Relaxed structures: CuPd(110) on ZnF2(110) (rutile structure)

The metal film is strained to fit the substrate, and the learned potential PET-MAD placed it. DFT then relaxed the substrate's upper half and the film's two nearest planes, with the rest of the film rigid.

The interface (20 Cu, 36 F, 20 Pd and 18 Zn atoms), relaxed in r2SCAN+rVV10:
94
Lattice="-6.6226 3.1184 0 -6.6226 -6.2368 0 0 0 28.5428" pbc="T T F"
F -9.934 -3.122 5.5
F -9.934 -0.003 5.5
F -3.312 -0.003 5.5
F -7.851 -4.679 6.632
F -5.395 -4.679 6.633
Zn -9.934 -1.562 6.641
F -7.851 -1.56 6.632
F -5.395 -1.56 6.633
Zn -3.312 -1.562 6.641
F -7.851 1.558 6.632
F -5.395 1.558 6.633
Zn -3.312 1.556 6.641
Zn -6.623 -3.119 6.827
Zn -6.623 -0.001 6.827
Zn -0.001 -0.001 6.827
F -9.934 -3.119 8.071
F -9.934 -0.001 8.071
F -3.311 -0.001 8.071
F -6.623 -3.119 8.789
F -6.623 0 8.789
F -0.001 0 8.789
F -8.628 -4.678 10.085
Zn -6.623 -4.678 10.085
Zn -9.934 -3.118 10.085
Zn -3.311 -3.118 10.085
F -11.24 -1.559 10.085
F -8.628 -1.559 10.085
Zn -6.623 -1.559 10.085
F -4.617 -1.559 10.085
F -2.005 -1.559 10.085
Zn -3.311 0 10.085
Zn -6.623 1.559 10.085
F -4.617 1.559 10.085
F -6.624 -6.233 11.435
F -6.621 -3.106 11.415
F -6.626 -0.015 11.425
F -9.908 -3.096 12.056
F -3.319 -3.123 12.052
F -3.333 -0.019 12.053
Zn -9.949 -1.558 13.337
Zn -3.3 -1.561 13.331
Zn -3.315 1.558 13.295
F -7.915 -4.652 13.417
Zn -6.637 -3.12 13.448
F -7.904 1.533 13.439
F -5.333 1.549 13.396
F -5.35 -4.649 13.467
F -7.902 -1.556 13.492
F -5.347 -1.564 13.483
Zn -6.608 0.011 13.476
Zn -0.005 -0.003 13.69
F -9.992 -3.148 14.575
F -3.319 -3.114 14.561
F -3.268 0.023 14.564
Pd -6.726 3.012 16.337
Pd -8.008 -3.858 16.424
Pd -5.494 0.529 16.419
Cu -5.428 -4.186 16.474
Cu -10.727 -3.515 16.494
Cu -6.769 -1.648 16.454
Cu -2.726 0.159 16.518
Cu -8.047 0.855 16.511
Pd -4.19 -1.99 16.57
Pd -9.376 -1.335 16.577
Cu -7.687 -5.261 18.538
Cu -6.376 1.619 18.545
Cu -3.719 -3.383 18.633
Pd -6.36 -3.068 18.587
Cu -8.993 -2.781 18.58
Pd -11.668 -2.456 18.606
Pd -2.399 -1.197 18.631
Cu -5.061 -0.854 18.592
Pd -7.68 -0.571 18.627
Pd -3.718 1.296 18.588
Cu -5.912 -4.43 20.727
Pd -8.561 -4.118 20.727
Cu -11.21 -3.806 20.727
Pd -4.587 -2.247 20.727
Cu -7.236 -1.935 20.727
Pd -9.885 -1.623 20.727
Pd -0.614 -0.376 20.727
Cu -3.263 -0.064 20.727
Pd -5.912 0.248 20.727
Cu -8.561 0.56 20.727
Cu -7.898 -5.365 22.825
Cu -3.925 -3.494 22.825
Pd -6.574 -3.182 22.825
Cu -9.223 -2.871 22.825
Pd -11.872 -2.559 22.825
Pd -2.6 -1.311 22.825
Cu -5.249 -1 22.825
Pd -7.899 -0.688 22.825
Pd -3.925 1.183 22.825
Cu -6.574 1.495 22.825

The strained film alone (20 Cu and 20 Pd atoms), relaxed in r2SCAN+rVV10:
40
Lattice="-6.6226 3.1184 0 -6.6226 -6.2368 0 0 0 28.5428" pbc="T T F"
Cu -5.423 -4.167 16.496
Pd -8.086 -3.849 16.474
Cu -10.723 -3.541 16.495
Pd -4.113 -1.98 16.474
Cu -6.746 -1.668 16.495
Pd -9.412 -1.356 16.475
Pd -0.143 -0.108 16.465
Cu -2.775 0.204 16.494
Pd -5.436 0.516 16.474
Cu -8.071 0.826 16.494
Cu -7.702 -5.256 18.578
Cu -3.728 -3.384 18.58
Pd -6.375 -3.075 18.609
Cu -9.026 -2.761 18.579
Pd -11.671 -2.45 18.611
Pd -2.402 -1.203 18.609
Cu -5.053 -0.89 18.577
Pd -7.701 -0.581 18.608
Pd -3.727 1.291 18.61
Cu -6.378 1.606 18.577
Cu -5.912 -4.43 20.727
Pd -8.561 -4.118 20.727
Cu -11.21 -3.806 20.727
Pd -4.587 -2.247 20.727
Cu -7.236 -1.935 20.727
Pd -9.885 -1.623 20.727
Pd -0.614 -0.376 20.727
Cu -3.263 -0.064 20.727
Pd -5.912 0.248 20.727
Cu -8.561 0.56 20.727
Cu -7.898 -5.365 22.825
Cu -3.925 -3.494 22.825
Pd -6.574 -3.182 22.825
Cu -9.223 -2.871 22.825
Pd -11.872 -2.559 22.825
Pd -2.6 -1.311 22.825
Cu -5.249 -1 22.825
Pd -7.899 -0.688 22.825
Pd -3.925 1.183 22.825
Cu -6.574 1.495 22.825

The substrate's slab alone (36 F and 18 Zn atoms), relaxed in r2SCAN+rVV10:
54
Lattice="-6.6226 3.1184 0 -6.6226 -6.2368 0 0 0 28.5428" pbc="T T F"
F -9.934 -3.122 5.5
F -9.934 -0.003 5.5
F -3.312 -0.003 5.5
F -7.851 -4.679 6.632
F -5.395 -4.679 6.633
Zn -9.934 -1.562 6.641
F -7.851 -1.56 6.632
F -5.395 -1.56 6.633
Zn -3.312 -1.562 6.641
F -7.851 1.558 6.632
F -5.395 1.558 6.633
Zn -3.312 1.556 6.641
Zn -6.623 -3.119 6.827
Zn -6.623 -0.001 6.827
Zn -0.001 -0.001 6.827
F -9.934 -3.119 8.071
F -9.934 -0.001 8.071
F -3.311 -0.001 8.071
F -6.623 -3.119 8.789
F -6.623 0 8.789
F -0.001 0 8.789
F -8.628 -4.678 10.085
Zn -6.623 -4.678 10.085
Zn -9.934 -3.118 10.085
Zn -3.311 -3.118 10.085
F -11.24 -1.559 10.085
F -8.628 -1.559 10.085
Zn -6.623 -1.559 10.085
F -4.617 -1.559 10.085
F -2.005 -1.559 10.085
Zn -3.311 0 10.085
Zn -6.623 1.559 10.085
F -4.617 1.559 10.085
F -6.623 -3.119 11.38
F -6.623 0 11.38
F 0 0 11.38
F -9.936 -3.12 12.098
F -3.313 -3.12 12.098
F -3.313 -0.001 12.098
Zn -6.625 -3.119 13.34
Zn -6.625 -0.001 13.34
Zn -0.002 -0.001 13.34
F -7.853 -4.678 13.536
F -5.397 -4.678 13.535
Zn -9.936 -1.561 13.528
F -7.853 -1.56 13.536
F -5.397 -1.56 13.535
Zn -3.314 -1.561 13.528
F -7.853 1.559 13.536
F -5.397 1.558 13.535
Zn -3.314 1.557 13.528
F -9.937 -3.12 14.668
F -3.314 -3.12 14.668
F -3.314 -0.002 14.668

The strained film alone (20 Cu and 20 Pd atoms), relaxed in r2SCAN+rVV10:
40
Lattice="-6.6226 3.1184 0 -6.6226 -6.2368 0 0 0 28.5428" pbc="T T F"
Cu -5.47 -5.027 16.72
Pd -8.119 -4.715 16.745
Pd -4.146 -2.844 16.745
Cu -6.794 -2.532 16.72
Pd -9.444 -2.22 16.745
Cu -2.821 -0.661 16.72
Pd -5.47 -0.349 16.745
Cu -8.119 -0.037 16.72
Cu -4.145 1.834 16.72
Pd -6.795 2.145 16.745
Pd -6.133 -3.78 18.868
Cu -8.782 -3.468 18.862
Pd -11.431 -3.156 18.868
Pd -2.159 -1.909 18.868
Cu -4.808 -1.597 18.862
Pd -7.457 -1.285 18.868
Cu -10.106 -0.973 18.862
Cu -0.834 0.274 18.862
Pd -3.484 0.586 18.868
Cu -6.132 0.898 18.862
Cu -5.47 -5.028 21.01
Pd -8.119 -4.716 21.01
Pd -4.146 -2.845 21.01
Cu -6.795 -2.533 21.01
Pd -9.444 -2.221 21.01
Cu -2.821 -0.662 21.01
Pd -5.47 -0.35 21.01
Cu -8.119 -0.038 21.01
Cu -4.146 1.833 21.01
Pd -6.795 2.145 21.01
Pd -6.133 -3.78 23.107
Cu -8.782 -3.468 23.107
Pd -11.431 -3.157 23.107
Pd -2.159 -1.909 23.107
Cu -4.808 -1.597 23.107
Pd -7.457 -1.286 23.107
Cu -10.106 -0.974 23.107
Cu -0.835 0.274 23.107
Pd -3.484 0.585 23.107
Cu -6.133 0.897 23.107
